Relaxed structures: Ag(001) on N-ended TaN(10−12) (tungsten carbide structure)

The metal film is strained to fit the substrate, and the learned potential PET-MAD placed it. DFT then relaxed the substrate's upper half and the film's two nearest planes, with the rest of the film rigid.

The substrate's slab alone (35 N and 35 Ta atoms), relaxed in r2SCAN+rVV10:
70
Lattice="6.5292 0 0 -0.0443 13.0915 0 0 0 27.1062" pbc="T T F"
Ta 0.107 0.052 5.5
Ta 5.322 2.67 5.5
Ta 4.007 5.289 5.5
Ta 2.692 7.907 5.5
Ta 1.377 10.525 5.5
N 0.755 2.019 6.297
N 5.97 4.637 6.297
N 4.655 7.255 6.297
N 3.34 9.873 6.297
N 2.026 12.492 6.297
Ta 4.038 0.389 6.587
Ta 2.724 3.007 6.587
Ta 1.409 5.625 6.587
Ta 0.094 8.243 6.587
Ta 5.309 10.862 6.587
N 4.684 2.351 7.479
N 3.369 4.969 7.479
N 2.054 7.588 7.479
N 0.74 10.206 7.479
N 5.954 12.824 7.479
Ta 1.413 0.71 7.897
Ta 0.099 3.328 7.897
Ta 5.313 5.946 7.897
Ta 3.998 8.565 7.897
Ta 2.684 11.183 7.897
N 3.362 0.049 8.696
N 2.048 2.667 8.696
N 0.733 5.286 8.696
N 5.947 7.904 8.696
N 4.633 10.522 8.696
Ta 5.303 1.024 9.161
Ta 3.988 3.642 9.161
Ta 2.674 6.26 9.161
Ta 1.359 8.879 9.161
Ta 0.044 11.497 9.161
N 0.714 0.359 10.014
N 5.928 2.977 10.014
N 4.614 5.595 10.014
N 3.299 8.214 10.014
N 1.984 10.832 10.014
Ta 2.658 1.335 10.378
Ta 1.343 3.954 10.378
Ta 0.028 6.572 10.378
Ta 5.243 9.19 10.378
Ta 3.928 11.808 10.378
N 4.598 0.67 11.142
N 3.283 3.289 11.142
N 1.968 5.907 11.142
N 0.653 8.525 11.142
N 5.868 11.144 11.142
Ta 0.067 1.674 11.766
Ta 5.282 4.292 11.766
Ta 3.967 6.911 11.766
Ta 2.652 9.529 11.766
Ta 1.338 12.147 11.766
N 1.991 1 12.373
N 0.677 3.618 12.373
N 5.891 6.237 12.373
N 4.576 8.855 12.373
N 3.262 11.473 12.373
Ta 3.86 1.939 12.884
Ta 2.545 4.557 12.884
Ta 1.23 7.175 12.884
Ta 6.445 9.794 12.884
Ta 5.13 12.412 12.884
N 5.386 1.066 13.645
N 4.072 3.684 13.645
N 2.757 6.303 13.645
N 1.442 8.921 13.645
N 0.127 11.539 13.645

The strained film alone (40 Ag atoms), relaxed in r2SCAN+rVV10:
40
Lattice="6.5292 0 0 -0.0443 13.0915 0 0 0 27.1062" pbc="T T F"
Ag 1.058 1.194 16.042
Ag 4.971 2.504 16.042
Ag 2.355 3.813 16.042
Ag 6.268 5.122 16.042
Ag 3.652 6.431 16.042
Ag 1.036 7.74 16.042
Ag 4.949 9.049 16.042
Ag 2.333 10.358 16.042
Ag 6.246 11.668 16.042
Ag 3.63 12.977 16.042
Ag 5.631 0.54 18.003
Ag 3.015 1.849 18.003
Ag 0.399 3.159 18.003
Ag 4.312 4.468 18.003
Ag 1.696 5.777 18.003
Ag 5.609 7.086 18.003
Ag 2.993 8.395 18.003
Ag 0.377 9.704 18.003
Ag 4.29 11.014 18.003
Ag 1.674 12.323 18.003
Ag 1.061 1.197 19.986
Ag 4.974 2.507 19.986
Ag 2.358 3.816 19.986
Ag 6.271 5.125 19.986
Ag 3.655 6.434 19.986
Ag 1.039 7.743 19.986
Ag 4.952 9.052 19.986
Ag 2.336 10.361 19.986
Ag 6.249 11.671 19.986
Ag 3.633 12.98 19.986
Ag 5.634 0.543 22.024
Ag 3.018 1.852 22.024
Ag 0.402 3.161 22.024
Ag 4.315 4.47 22.024
Ag 1.699 5.779 22.024
Ag 5.612 7.088 22.024
Ag 2.996 8.398 22.024
Ag 0.38 9.707 22.024
Ag 4.293 11.016 22.024
Ag 1.677 12.325 22.024
